Relaxed structures: amorphous SiO2/HfO2 with an oxide layer of 75% Ba and 25% Pa

Each slab has the added oxide between SiO2 below and HfO2 above. Learned potentials melted, quenched and relaxed it. DFT then relaxed only its middle, for up to 12 steps.

A slab (Ba6Hf24O107Pa2Si24), relaxed in r2SCAN:
163
Lattice="10.5 0 0 0 10.5 0 0 0 30" pbc="T T F"
O 8.038 7.598 5.386
O 9.515 9.741 5.409
O 1.297 8.131 5.472
O 1.598 0.231 5.636
O 1.614 5.299 5.589
O 8.597 4.931 5.772
O 2.584 2.646 5.886
O 6.602 9.758 5.865
Si 8.099 9.102 6.016
Si 0.568 9.525 5.969
O 4.185 0.449 6.347
Si 1.216 6.733 6.312
O 0.085 3.268 6.384
Si 1.607 3.85 6.394
Si 8.619 6.443 6.35
Si 2.69 1.112 6.469
Si 9.147 3.828 6.847
O 10.165 6.702 6.752
O 7.977 2.748 7.013
Si 5.559 10.349 7.005
O 2.138 6.81 7.647
O 8.351 9.051 7.628
O 0.426 9.484 7.595
O 7.773 6.522 7.723
O 6.371 1.012 7.752
O 2.039 4.202 7.912
O 2.243 1.185 8.038
O 9.152 0.88 8.213
Si 7.746 1.691 8.209
O 5.19 9.317 8.237
O 9.245 4.48 8.355
Si 9.56 9.828 8.383
Si 2.451 5.575 8.66
Si 8.066 5.465 8.903
O 4.051 5.562 8.905
O 6.657 4.666 8.982
Si 2.574 1.097 9.62
O 4.075 0.579 9.747
Si 5.437 5.455 9.744
O 7.507 2.018 9.826
Si 4.92 9.665 9.825
O 9.739 9.599 9.946
O 1.61 5.918 9.965
O 6.011 6.859 10.162
O 8.686 5.99 10.327
O 6.399 10.148 10.338
O 1.602 0 10.377
O 2.478 2.409 10.587
Si 0.033 0.219 10.846
O 10.178 1.728 10.805
Si 6.851 1.033 10.965
O 4.26 8.85 11.03
O 5.243 4.567 11.124
Si 1.41 5.87 11.534
O 5.712 1.917 11.707
Si 8.965 6.796 11.726
O 8.379 8.325 11.764
O 1.245 4.297 11.906
O 0.111 6.769 11.918
Si 2.232 2.982 12.104
Ba 8.983 3.424 12.086
O 7.876 0.526 12.172
Si 5.28 3.414 12.281
O 2.707 6.486 12.325
O 10.308 10.029 12.361
Ba 5.738 7.125 12.468
O 3.709 3.344 12.704
Si 8.715 9.668 12.669
Ba 2.639 10.005 12.776
O 8.332 6.039 12.979
O 1.58 2.127 13.295
O 6.314 3.751 13.44
Si 2.583 6.465 13.966
O 8.354 9.33 14.18
O 1.368 5.493 14.329
O 2.248 7.974 14.435
O 9.703 3.319 14.594
O 4.05 5.99 14.552
Ba 9.938 7.221 15.121
O 3.609 10.194 15.163
Ba 6.23 10.484 15.326
Pa 1.04 3.481 15.357
Ba 7.448 3.909 15.765
O 3.01 4.12 16.097
Si 3.906 5.462 16.153
Pa 2.868 8.896 16.504
O 0.002 5.092 16.634
O 6.192 1.917 16.75
O 0.744 8.732 16.718
O 0.792 1.963 16.799
O 3.207 6.758 16.831
O 5.342 5.231 16.883
O 5.014 8.975 17.111
O 9.439 7.175 18.378
O 2.111 10.068 18.43
O 7.19 0.023 18.617
O 9.664 3.483 18.583
O 7.117 3.713 18.603
Hf 0.188 5.373 18.569
O 9.964 0.164 18.701
Hf 6.016 1.87 18.67
O 1.671 3.815 18.682
Hf 0.289 8.789 18.748
Hf 0.463 1.982 18.751
O 1.485 7.042 18.755
O 6.606 7.1 18.789
Hf 5.745 5.188 18.918
Hf 5.775 9.043 18.953
O 4.629 3.278 19.223
O 4.705 0.436 19.325
O 4.047 5.601 19.88
O 4.099 8.557 19.984
Hf 8.225 7.115 20.122
Hf 8.491 0.14 20.213
Hf 8.41 3.575 20.219
Hf 2.93 3.768 20.155
O 9.399 5.403 20.235
Hf 2.996 10.396 20.155
Hf 2.743 7.07 20.261
O 9.417 8.79 20.347
O 2.019 1.787 20.377
O 9.6 1.88 20.498
O 7.026 1.863 20.583
O 1.656 5.336 20.748
O 6.887 5.294 20.673
O 1.599 8.864 20.668
O 6.931 8.881 20.696
O 2.851 0.089 22.319
O 8.102 0.089 22.323
O 2.849 3.589 22.321
O 8.101 3.589 22.325
O 2.852 7.089 22.318
O 8.103 7.088 22.324
O 0.323 0.089 22.512
O 5.574 0.089 22.516
O 0.322 3.59 22.516
O 5.572 3.587 22.515
O 0.323 7.089 22.515
O 5.576 7.088 22.515
Hf 1.437 1.84 22.803
Hf 6.689 1.839 22.808
Hf 1.437 5.34 22.802
Hf 6.688 5.337 22.806
Hf 1.439 8.839 22.8
Hf 6.69 8.838 22.805
Hf 4.102 0.087 23.905
Hf 9.354 0.087 23.907
Hf 4.101 3.586 23.906
Hf 9.352 3.588 23.91
Hf 4.102 7.088 23.903
Hf 9.352 7.089 23.908
O 0 1.837 24.329
O 2.806 1.84 24.278
O 5.248 1.838 24.333
O 8.058 1.841 24.283
O 2.805 5.343 24.276
O 5.247 5.337 24.328
O 8.056 5.34 24.282
O 10.499 5.339 24.33
O 0 8.839 24.328
O 2.807 8.842 24.275
O 5.248 8.837 24.328
O 8.057 8.841 24.281

A slab (Ba6Hf24O107Pa2Si24), relaxed in r2SCAN:
163
Lattice="10.5 0 0 0 10.5 0 0 0 30" pbc="T T F"
O 3.55 8.438 5.3
O 6.117 7.909 5.361
O 8.722 7.001 5.532
O 0.806 8.001 5.494
O 2.307 5.9 5.741
Si 2.321 7.546 5.922
O 5.354 0.035 5.959
O 6.654 5.325 6.002
Si 4.986 8.916 5.986
Si 7.18 6.887 6.092
O 6.625 2.439 6.364
Si 10.06 7.42 6.398
O 7.717 10.283 6.828
Si 6.469 0.862 6.884
O 0.992 3.598 6.935
Si 6.401 3.985 6.945
Si 1.484 5.181 6.989
O 0.138 6.085 7.159
O 9.618 8.591 7.45
O 4.889 4.062 7.514
O 2.421 7.739 7.537
O 7.299 7.582 7.578
O 4.834 8.659 7.593
Si 8.091 9.01 7.815
O 7.447 4.266 8.144
O 2.571 5.163 8.215
Si 1.266 2.675 8.27
O 0.709 1.144 8.382
Si 3.432 8.661 8.387
O 2.777 10.134 8.38
O 6.251 1.048 8.509
O 2.889 2.609 8.461
Si 3.678 4.028 8.581
O 7.879 9.533 9.3
Si 1.589 0.186 9.362
O 0.581 3.443 9.525
Si 7.856 4.772 9.605
O 8.953 5.955 9.699
Si 6.917 0.229 9.816
O 3.286 8.027 9.875
O 4.13 4.349 10.089
O 1.002 9.341 10.071
O 8.559 3.498 10.287
O 0.825 6.767 10.314
O 6.592 5.202 10.525
O 1.83 1.2 10.592
Si 1.796 8.007 10.569
O 5.744 9.973 10.653
Si 10.092 3.392 10.789
O 7.787 1.06 10.877
Si 9.94 6.234 10.989
Si 5.245 4.6 11.236
O 10.405 4.747 11.647
O 4.005 1.049 11.693
O 10.05 2.099 11.746
O 5.605 3.116 11.803
Si 5.068 10.42 12.038
Si 2.461 1.321 12.075
Si 8.649 1.4 12.241
O 9.225 6.971 12.182
O 2.14 7.907 12.156
O 4.848 5.517 12.465
O 4.393 9.181 12.837
O 2.054 10.425 12.881
O 6.071 0.704 13.046
O 2.216 2.579 12.994
Si 6.123 2.377 13.13
O 7.771 2.602 13.055
Si 2.797 8.99 13.18
O 8.945 0.267 13.292
Ba 2.544 5.085 13.419
Ba 7.637 5.63 13.46
O 5.549 2.748 14.557
O 2.501 8.56 14.66
Ba 0.44 0.105 14.928
Ba 7.488 0.849 15.465
O 9.569 2.465 15.69
O 9.114 5.726 15.868
O 8.972 9.089 15.943
O 3.369 5.049 16.044
Ba 3.765 2.133 16.453
Ba 4.016 8.296 16.641
Pa 9.406 3.884 17.031
O 1.91 0.088 17.095
O 6.789 7.275 17.115
Pa 8.811 7.541 17.12
O 5.656 10.46 17.054
O 1.316 3.868 17.199
Si 2.299 5.199 17.198
O 1.536 6.635 17.267
O 7.385 3.529 17.364
O 10.026 2.472 18.672
O 8.347 5.89 18.728
O 0.026 8.571 18.73
O 5.03 1.904 18.779
O 2.807 5.088 18.834
O 7.858 8.827 18.934
Hf 1.468 10.312 18.948
Hf 6.266 10.436 18.897
O 5.574 5.183 19.029
O 2.638 8.625 19.012
O 5.284 8.558 18.994
O 7.583 1.505 19.082
O 2.317 1.756 19.135
O 0.204 5.237 19.129
Hf 6.447 3.301 19.174
Hf 1.271 7.02 19.337
Hf 6.519 6.957 19.295
Hf 1.208 3.463 19.448
O 10.305 0.151 20.197
O 5.031 0.019 20.547
Hf 3.844 1.722 20.518
Hf 9.064 1.763 20.459
Hf 9.175 8.899 20.496
Hf 4.069 5.169 20.556
Hf 9.237 5.343 20.571
Hf 3.966 8.7 20.572
O 7.796 3.627 20.726
O 5.066 3.404 20.807
O 5.075 6.925 20.834
O 10.315 7.112 20.797
O 10.328 3.461 20.938
O 2.554 6.89 20.935
O 2.545 10.407 20.921
O 2.563 3.56 20.994
O 7.77 6.981 20.965
O 7.898 10.453 21.051
O 3.689 1.744 22.64
O 8.938 1.742 22.638
O 3.69 5.233 22.638
O 8.938 5.239 22.637
O 3.692 8.734 22.634
O 8.944 8.736 22.637
O 1.159 1.737 22.829
O 6.41 1.739 22.832
O 1.16 5.236 22.829
O 6.411 5.237 22.834
O 1.164 8.737 22.836
O 6.415 8.735 22.826
Hf 2.279 3.488 23.12
Hf 7.528 3.488 23.12
Hf 2.279 6.986 23.116
Hf 7.531 6.986 23.12
Hf 2.276 10.489 23.119
Hf 7.527 10.489 23.114
Hf 4.941 1.737 24.225
Hf 10.19 1.737 24.223
Hf 4.941 5.235 24.226
Hf 10.192 5.236 24.223
Hf 4.944 8.734 24.218
Hf 10.191 8.736 24.225
O 0.839 3.484 24.646
O 3.646 3.494 24.599
O 6.09 3.484 24.65
O 8.896 3.494 24.596
O 0.841 6.984 24.646
O 3.648 6.987 24.588
O 6.091 6.989 24.646
O 8.898 6.989 24.595
O 0.835 10.489 24.648
O 3.644 10.489 24.589
O 6.086 10.484 24.639
O 8.892 10.491 24.591

A slab (Ba6Hf24O107Pa2Si24), relaxed in r2SCAN:
163
Lattice="10.5 0 0 0 10.5 0 0 0 30" pbc="T T F"
O 10.174 3.996 5.34
O 0.719 6.55 5.408
O 10.313 9.225 5.501
O 7.575 3.194 5.642
O 9.475 1.37 5.732
O 2.319 4.42 5.719
O 6.128 1.006 5.818
Si 9.132 2.937 6.049
O 4.923 3.544 5.993
Si 0.816 5 5.973
Si 0.765 8.012 6.112
O 2.261 8.677 6.172
Si 6.217 2.586 6.319
O 4.152 6.164 6.261
Si 10.264 0.127 6.385
O 5.412 8.695 6.395
Si 3.755 4.588 6.492
O 3.888 0.28 6.572
O 1.303 0.606 6.601
Si 5.433 10.312 6.713
Si 2.505 10.096 6.974
Si 4.936 7.294 7.138
O 0.504 5.069 7.571
O 6.242 6.45 7.585
O 9.269 3.171 7.653
O 0.287 7.834 7.656
O 9.679 10.195 7.848
O 6.409 2.52 7.945
O 8.171 8.088 8.006
O 3.454 4.271 8.055
O 6.099 10.469 8.195
Si 9.75 4.507 8.438
O 4.032 7.667 8.442
Si 9.619 8.668 8.406
O 8.523 5.543 8.564
Si 7.463 6.754 8.578
O 2.544 9.824 8.566
Si 6.594 1.3 9.006
O 1.639 2.66 9.094
Si 2.693 3.783 9.379
Si 3.155 8.582 9.437
O 7.973 1.099 9.743
O 10.022 4.255 10.027
O 2.17 5.186 9.986
O 9.672 8.865 9.988
Ba 0.022 1.225 10.07
O 6.888 6.835 10.089
O 5.459 1.341 10.172
O 1.973 7.761 10.158
O 3.797 3.343 10.503
O 4.13 9.188 10.588
Si 2.048 6.367 11.026
Ba 7.285 9.393 11.001
Si 4.42 2.049 11.16
O 3.274 0.955 11.613
Si 9.947 4.886 11.561
Si 7.062 6.111 11.569
O 6.392 4.658 11.796
O 8.647 5.891 11.762
O 0.623 6.054 11.801
Si 3.788 9.949 12.005
O 3.17 6.588 12.137
O 5.24 2.467 12.507
O 6.317 7.231 12.468
O 10.018 3.666 12.566
O 5.315 10.193 12.622
O 2.969 9.097 13.049
Si 5.66 3.927 13.056
O 4.392 4.761 13.572
Pa 4.51 7.032 13.838
Ba 0.834 7.86 13.965
Si 5.633 0.064 14.187
O 7.216 0.317 14.377
O 6.591 3.711 14.394
Ba 9.202 2.466 14.676
O 4.558 1.094 14.857
O 8.568 8.166 14.934
O 6.154 6.229 14.983
O 2.977 6.72 15.044
O 5.244 9.18 15.04
Si 6.862 4.896 15.594
Ba 3.556 3.497 15.712
O 2.114 9.858 15.707
O 9.954 10.446 15.784
O 8.416 4.731 15.871
O 1.07 2.764 16.16
Pa 7.834 9.37 16.188
Hf 3.925 10.386 16.4
Si 0.713 9.764 16.52
O 0.422 8.172 16.78
O 5.919 4.561 16.926
Ba 0.178 5.205 17.029
O 6.075 0.306 17.091
O 6.593 8.051 17.287
O 3.384 1.465 17.397
Hf 1.217 1.99 17.943
O 0.993 10.364 18.006
O 9.958 2.85 18.439
O 8.948 9.545 18.352
O 4.029 9.665 18.445
O 9.23 6.69 18.509
O 4.199 6.533 18.556
O 2.205 3.633 18.671
Hf 0.079 8.164 18.842
Hf 5.627 1.02 18.871
Hf 5.601 4.928 18.858
Hf 5.475 8.167 18.863
O 4.998 2.999 19.008
O 1.317 6.484 19.003
O 7.424 1.532 19.444
O 7.409 4.411 19.535
O 6.452 6.684 19.799
O 6.39 9.743 19.804
O 1.953 1.349 19.953
Hf 8.825 2.959 19.999
Hf 3.278 2.911 20.128
Hf 2.888 6.64 20.12
Hf 8.324 10.158 20.125
Hf 8.365 6.242 20.167
O 1.566 8.615 20.179
Hf 2.854 10.059 20.182
O 4.375 1.109 20.615
O 4.019 4.863 20.575
O 4.129 8.265 20.645
O 9.297 8.252 20.619
O 9.568 1.166 20.718
O 9.638 4.733 20.717
O 3.042 3.009 22.301
O 8.293 3.011 22.306
O 3.034 6.494 22.304
O 8.284 6.495 22.306
O 3.041 9.998 22.303
O 8.293 9.998 22.304
O 0.317 3 22.496
O 5.568 3.004 22.499
O 0.31 6.497 22.5
O 5.56 6.503 22.505
O 0.317 9.995 22.492
O 5.563 9.999 22.5
Hf 9.703 1.247 22.786
Hf 4.452 1.253 22.788
Hf 9.693 4.747 22.792
Hf 4.447 4.751 22.791
Hf 4.447 8.25 22.791
Hf 9.698 8.246 22.788
Hf 1.784 3 23.884
Hf 7.035 3.003 23.888
Hf 1.779 6.495 23.888
Hf 7.03 6.5 23.892
Hf 1.783 9.995 23.884
Hf 7.033 10 23.886
O 0.636 1.245 24.311
O 3.075 1.252 24.252
O 5.886 1.251 24.314
O 8.326 1.252 24.253
O 0.629 4.747 24.318
O 3.071 4.749 24.262
O 5.88 4.751 24.32
O 8.32 4.751 24.267
O 0.632 8.248 24.316
O 3.071 8.248 24.259
O 8.323 8.248 24.257
O 5.882 8.255 24.321

A slab (Ba6Hf24O107Pa2Si24), relaxed in r2SCAN:
163
Lattice="10.5 0 0 0 10.5 0 0 0 30" pbc="T T F"
O 3.506 0.895 5.293
O 6.03 0.002 5.42
O 0.724 1.404 5.443
O 8.492 1.073 5.521
O 3.828 8.836 5.732
Si 4.524 10.298 5.956
Si 2.151 1.126 6.176
Si 9.848 1.529 6.3
O 7.426 4.479 6.349
O 1.508 7.546 6.293
Si 7.138 0.727 6.365
O 4.62 3.964 6.405
O 1.972 4.996 6.502
O 9.909 5.659 6.583
O 9.697 3.078 6.707
Si 2.565 8.672 6.776
O 6.497 2.115 6.936
O 1.912 10.171 6.897
Si 6.124 3.7 7.008
Si 0.924 6.165 6.967
O 2.488 2.455 7.071
Si 3.104 3.962 7.072
Si 8.919 4.444 7.055
O 7.571 10.186 7.549
O 4.598 0.019 7.594
O 9.974 0.565 7.613
O 3.237 8.404 8.25
Si 8.942 10.105 8.431
O 3.309 4.565 8.537
O 0.801 6.593 8.536
O 6.092 4.233 8.551
O 8.658 4.427 8.673
O 9.435 8.549 8.666
Si 4.135 9.627 8.879
O 4.283 2.344 9.412
Si 4.64 3.914 9.438
Si 10.454 7.568 9.478
O 5.447 8.708 9.451
O 7.022 6.468 9.681
O 8.487 0.295 9.813
O 1.573 1.748 9.87
Si 8.357 5.433 9.898
Si 6.699 7.974 10.014
O 3.621 10.464 10.109
O 9.506 6.499 10.232
Si 3.079 1.581 10.283
O 0.846 8.576 10.354
O 4.857 4.294 11.029
O 7.593 8.715 11.048
O 8.219 4.502 11.18
Si 8.152 10.31 11.337
O 3.267 1.898 11.843
Si 0.471 9.128 11.864
O 9.676 10.168 11.919
O 7.166 0.601 12.237
Ba 0.675 1.955 12.26
O 10.3 7.748 12.39
O 1.616 9.891 12.608
Si 4.958 4.248 12.705
Si 8.139 4.507 12.798
Ba 4.194 10.371 12.986
O 6.532 4.578 13.094
O 4.092 5.586 13.088
O 8.913 3.328 13.51
O 8.757 5.888 13.476
Si 9.419 7.364 13.66
O 5.574 7.693 13.666
O 4.579 3.121 13.84
O 8.182 8.391 13.863
Si 4.249 6.823 14.117
O 2.837 7.674 14.086
Si 6.729 8.464 14.641
O 0.08 7.381 14.786
O 6.136 9.934 14.807
Ba 8.091 1.131 14.924
O 0.278 1.462 15.078
Si 1.644 7.403 15.229
O 3.015 0.717 15.466
O 4.55 6.413 15.633
Hf 3.981 2.428 15.727
O 1.886 5.887 15.725
Ba 0.005 4.069 15.847
Ba 7.028 5.149 15.878
O 6.959 7.801 16.088
O 9.627 9.685 16.217
Pa 1.003 0.172 16.449
O 1.818 8.486 16.407
O 2.465 3.387 16.701
O 4.941 4.122 16.753
O 9.025 6.31 16.778
O 5.3 1.685 16.94
O 8.489 2.934 16.892
Hf 3.384 5.393 16.967
Ba 5.112 9.415 17.246
Pa 8.985 8.047 17.702
O 0.752 1.487 18.125
O 3.444 6.952 18.272
O 0.419 6.84 18.439
O 7.478 9.505 18.433
O 2.958 9.903 18.447
O 0.212 9.423 18.537
Hf 5.333 3.141 18.578
O 6.998 4.525 18.567
O 0.055 4.068 18.668
Hf 8.601 3.121 18.823
O 3.472 4.45 18.8
Hf 1.876 8.155 18.901
Hf 1.891 2.963 19.071
O 3.797 1.996 19.212
O 6.78 1.964 19.282
O 8.641 6.794 19.636
O 9.078 1.461 19.853
Hf 7.309 0.146 20.076
Hf 0.123 0.249 20.113
Hf 0.086 5.619 20.055
O 5.442 6.872 20.132
Hf 3.431 0.299 20.182
Hf 7.042 5.713 20.223
Hf 3.744 5.847 20.239
O 1.926 6.805 20.439
O 5.337 10.041 20.434
O 1.704 1.524 20.49
O 1.709 4.267 20.633
O 5.322 4.273 20.595
O 8.812 4.369 20.606
O 1.843 9.433 20.646
O 8.943 9.574 20.702
O 0.096 0.219 22.281
O 3.591 0.217 22.285
O 7.095 0.218 22.286
O 0.097 5.468 22.277
O 3.582 5.468 22.277
O 7.087 5.467 22.273
O 0.096 2.941 22.479
O 3.594 2.941 22.477
O 7.098 2.942 22.474
O 0.09 8.193 22.472
O 3.59 8.192 22.478
O 7.091 8.192 22.469
Hf 1.845 4.059 22.765
Hf 5.344 4.058 22.759
Hf 8.848 4.056 22.762
Hf 1.84 9.309 22.765
Hf 5.342 9.309 22.769
Hf 8.842 9.309 22.765
Hf 0.096 1.47 23.869
Hf 3.595 1.472 23.868
Hf 7.097 1.475 23.868
Hf 0.09 6.723 23.862
Hf 3.588 6.72 23.862
Hf 7.089 6.722 23.858
O 1.843 0.178 24.24
O 5.345 0.179 24.241
O 8.849 0.179 24.238
O 1.841 5.429 24.239
O 5.337 5.428 24.228
O 8.841 5.431 24.229
O 1.847 2.621 24.295
O 5.348 2.621 24.288
O 8.845 2.622 24.295
O 1.837 7.872 24.292
O 5.342 7.869 24.29
O 8.838 7.871 24.289

A slab (Ba6Hf24O107Pa2Si24), relaxed in r2SCAN:
163
Lattice="10.5 0 0 0 10.5 0 0 0 30" pbc="T T F"
O 4.682 3.587 5.375
O 3.889 1.062 5.46
O 7.399 4.626 5.487
O 5.248 6.187 5.453
O 4.439 8.883 5.55
O 2.062 2.992 5.812
O 0.279 1.008 5.892
Si 5.783 4.693 5.871
Si 3.622 2.554 6.098
O 9.86 3.636 6.064
O 8.658 9.953 6.148
O 9.553 6.292 6.221
Si 5.192 7.603 6.248
Si 4.602 10.347 6.257
O 6.201 0.14 6.424
Si 0.587 2.57 6.384
Si 8.778 4.847 6.388
O 6.732 8.081 6.525
O 0.325 8.695 6.659
Si 10.162 10.208 6.689
Si 7.301 9.563 6.927
Si 10.303 7.266 7.313
O 5.727 4.439 7.463
O 4.367 7.405 7.618
O 3.867 2.398 7.718
O 4.069 10.345 7.802
O 8.222 4.952 7.935
O 1.017 6.368 7.929
O 0.714 2.523 8
O 10.142 0.188 8.243
O 7.586 9.566 8.53
Si 6.739 4.906 8.621
O 9.318 7.638 8.557
Si 4.22 1.172 8.744
Si 10.347 1.604 9.011
Si 4.479 6.776 9.091
O 3.235 5.713 9.29
O 5.974 6.171 9.275
O 8.873 2.186 9.448
Si 1.65 6.18 9.416
O 5.672 1.101 9.592
Si 8.48 8.615 9.558
O 6.734 3.772 9.717
O 3.179 1.141 9.974
O 1.693 7.623 10.172
O 0.695 1.509 10.344
O 0.854 5.063 10.287
O 4.303 7.886 10.253
O 9.406 9.697 10.395
Si 7.978 3.095 10.457
O 7.79 7.703 10.688
O 8.892 4.258 11.065
Si 6.193 0.982 11.164
Si 2.945 8.015 11.168
Si 3.243 0.608 11.507
O 7.104 2.289 11.572
Si 10.374 4.733 11.56
O 2.844 9.565 11.621
O 7.269 10.369 11.683
Si 0.622 1.791 11.91
Si 8.915 10.106 11.877
O 4.784 0.904 12.029
O 0.474 3.364 12.271
O 9.792 0.948 12.42
O 2.13 1.391 12.422
O 2.962 7.049 12.421
O 10.14 5.995 12.49
Ba 4.206 4.895 12.783
Pa 8.021 7.018 12.854
O 9.181 8.879 12.861
O 6.666 5.597 13.046
O 7.014 8.193 14.299
Ba 1.397 7.185 14.451
O 9.146 6.775 14.99
O 0.124 4.442 15.097
O 3.512 5.34 15.051
Ba 8.946 2.089 15.239
O 9.83 10.064 15.174
O 1.996 9.712 15.645
Si 9.52 5.362 15.847
O 8.204 4.448 15.986
Pa 8.208 8.736 16.036
O 7.198 10.466 16.149
Si 0.577 10.105 16.256
Ba 5.857 5.144 16.356
Ba 4.483 10.015 16.454
Ba 2.07 3.985 16.616
O 0.305 1.098 16.965
O 6.889 7.448 17.048
O 3.557 1.881 17.096
O 10.338 6.03 17.119
O 0.021 8.863 17.206
Hf 0.319 7.378 18.602
O 8.126 5.375 18.747
O 2.167 8.415 18.704
O 5.408 0.435 18.848
O 8.755 2.74 18.766
O 5.545 2.987 18.831
O 5.16 5.74 18.843
O 1.944 5.862 18.847
O 8.703 0.232 18.916
O 8.828 7.94 18.919
O 5.161 8.29 18.861
Hf 10.408 1.452 18.986
Hf 3.782 1.737 19.004
O 1.888 0.746 19.067
Hf 6.999 7.029 19.128
Hf 7.095 1.727 19.343
Hf 3.601 7.112 19.4
O 0.428 3.275 19.769
O 3.357 3.403 20.052
Hf 8.809 4.36 20.203
Hf 5.364 4.385 20.367
Hf 1.734 4.617 20.445
O 0.236 8.503 20.396
Hf 8.866 9.421 20.432
Hf 1.908 9.718 20.408
Hf 5.324 9.62 20.453
O 7.042 8.474 20.616
O 7.132 3.216 20.723
O 10.492 0.494 20.831
O 10.448 5.663 20.794
O 3.676 0.525 20.857
O 7.015 0.484 20.921
O 3.574 5.755 20.934
O 6.906 5.776 20.883
O 3.558 8.486 20.857
O 1.787 4.578 22.536
O 5.286 4.578 22.536
O 8.781 4.58 22.539
O 1.796 9.828 22.532
O 5.298 9.828 22.537
O 8.792 9.83 22.533
O 1.789 1.857 22.726
O 5.29 1.856 22.733
O 8.789 1.86 22.73
O 1.79 7.106 22.73
O 5.293 7.107 22.732
O 8.791 7.107 22.731
Hf 0.039 0.745 23.012
Hf 3.539 0.743 23.016
Hf 7.04 0.743 23.019
Hf 0.039 5.994 23.019
Hf 3.54 5.994 23.017
Hf 7.039 5.992 23.02
Hf 1.787 3.329 24.119
Hf 5.287 3.331 24.122
Hf 8.787 3.33 24.123
Hf 1.793 8.581 24.118
Hf 5.295 8.58 24.123
Hf 8.793 8.581 24.12
O 0.039 2.182 24.543
O 3.534 2.185 24.542
O 7.038 2.183 24.547
O 0.032 4.625 24.493
O 3.535 4.628 24.494
O 7.03 4.625 24.497
O 0.044 7.434 24.546
O 3.542 7.437 24.542
O 7.044 7.433 24.547
O 0.043 9.876 24.485
O 3.545 9.879 24.494
O 7.046 9.877 24.495

A slab (Ba6Hf24O107Pa2Si24), relaxed in r2SCAN:
163
Lattice="10.5 0 0 0 10.5 0 0 0 30" pbc="T T F"
O 6.951 3.549 5.325
O 6.337 0.711 5.395
O 4.456 2.57 5.696
O 8.089 6.135 5.651
O 9.718 8.455 5.708
Si 6.037 2.273 5.837
O 7.079 8.586 5.877
O 1.895 8.942 5.859
O 0.237 0.528 6.002
Si 8.378 7.651 6.243
O 2.039 2.406 6.332
Si 7.242 4.876 6.298
Si 0.393 9.435 6.301
Si 6.135 9.835 6.316
O 3.613 6.975 6.387
O 4.548 9.423 6.367
O 5.799 5.492 6.691
Si 3.227 8.515 6.714
O 9.952 2.892 6.823
Si 0.662 1.818 6.908
Si 3.451 2.865 6.951
O 3.433 4.455 7.234
Si 4.321 5.8 7.257
O 6.229 2.314 7.434
O 8.01 4.345 7.642
O 8.595 7.397 7.83
O 6.647 10.227 7.814
O 0.296 9.447 7.914
Si 8.977 3.139 8.106
O 2.76 8.645 8.288
Si 6.831 1.205 8.435
O 3.767 2.085 8.369
O 0.946 1.65 8.519
O 8.358 1.677 8.537
O 4.397 6.359 8.754
Si 1.286 8.733 8.976
O 0.512 7.299 9.152
Si 9.365 7.633 9.234
Si 2.39 2.091 9.368
O 9.712 3.762 9.418
O 9.015 9.188 9.745
O 5.967 1.358 9.805
O 1.806 3.48 9.929
O 4.709 3.839 10.129
Si 4.513 5.471 10.181
O 1.481 9.406 10.428
O 3.315 1.503 10.609
Si 0.31 3.662 10.63
Si 4.864 2.268 10.7
O 8.8 7.057 10.693
O 3.049 5.931 10.759
O 5.692 6.191 10.952
O 0.516 5.138 11.34
Ba 4.788 8.638 11.278
Si 8.668 8.671 11.272
O 0.006 2.56 11.725
Si 1.843 5.912 11.828
O 7.296 8.947 11.996
Si 1.08 9.014 12
O 5.349 2.175 12.186
O 1.479 7.448 12.189
O 9.946 9.088 12.22
Ba 7.151 6.007 12.921
O 1.89 9.944 12.988
O 2.45 5.207 13.171
O 4.397 7.168 13.299
Ba 7.359 1.472 13.459
Ba 1.481 1.973 13.652
Si 3.764 5.841 13.966
O 4.849 4.632 14.088
O 7.274 3.984 14.422
O 5.641 10.327 14.906
Ba 3.375 9.032 15.129
O 9.813 1.935 15.237
Si 5.868 3.892 15.183
O 5.454 2.332 15.34
O 3.297 6.232 15.46
Si 5.452 0.874 16.114
O 10.224 5.135 16.051
O 1.395 0.153 16.163
Ba 9.438 9.733 16.393
O 5.586 4.594 16.638
Hf 9.895 3.214 16.66
O 3.986 0.721 16.846
O 5.991 7.455 16.945
O 0.847 7.464 17.031
O 6.753 0.802 17.111
Si 10.229 6.314 17.136
O 8.078 3.608 17.222
Hf 4.314 6.299 17.166
O 1.567 3.193 17.251
O 8.809 7.092 17.345
O 3.424 8.039 17.587
Pa 1.991 0.942 17.865
O 10.247 2.056 18.475
Hf 6.73 4.021 18.54
O 0.119 5.549 18.61
O 2.887 5.634 18.582
O 0.435 9.583 18.624
O 8.236 9.568 18.608
Pa 7.07 7.611 18.691
O 5.376 2.439 18.778
Hf 1.848 8.073 18.793
O 5.485 5.822 18.854
O 5.737 9.415 18.994
Hf 6.813 0.705 19.139
Hf 1.661 4.106 19.086
O 2.844 9.914 19.325
O 2.549 2.195 19.478
O 7.952 5.432 19.453
O 7.733 2.611 19.648
Hf 9.633 9.46 20.226
Hf 9.534 2.138 20.372
Hf 4.321 2.58 20.445
Hf 4.21 5.877 20.429
Hf 9.58 6 20.384
O 3.101 7.58 20.402
O 8.436 7.731 20.408
Hf 4.376 9.23 20.406
O 8.294 0.472 20.614
O 0.427 7.616 20.611
O 0.144 4.065 20.7
O 3.002 4.242 20.676
O 5.329 0.691 20.8
O 5.608 7.555 20.848
O 0.322 0.61 20.881
O 5.57 4.149 20.855
O 4.424 2.371 22.497
O 9.676 2.371 22.491
O 4.425 5.871 22.498
O 9.676 5.872 22.492
O 4.426 9.37 22.497
O 9.676 9.37 22.493
O 1.703 2.366 22.693
O 6.951 2.366 22.693
O 1.703 5.866 22.691
O 6.952 5.867 22.692
O 1.704 9.366 22.689
O 6.954 9.365 22.693
Hf 0.591 0.616 22.976
Hf 5.84 0.615 22.982
Hf 0.591 4.116 22.976
Hf 5.839 4.116 22.981
Hf 0.59 7.616 22.975
Hf 5.84 7.616 22.981
Hf 3.176 2.365 24.082
Hf 8.428 2.365 24.076
Hf 3.175 5.865 24.081
Hf 8.427 5.866 24.078
Hf 3.175 9.364 24.08
Hf 8.428 9.364 24.079
O 9.723 0.62 24.449
O 9.723 4.117 24.448
O 9.724 7.619 24.45
O 2.031 0.616 24.504
O 4.471 0.618 24.454
O 7.283 0.616 24.505
O 2.03 4.117 24.503
O 4.472 4.118 24.455
O 7.283 4.116 24.503
O 2.03 7.616 24.503
O 4.471 7.619 24.455
O 7.282 7.615 24.506
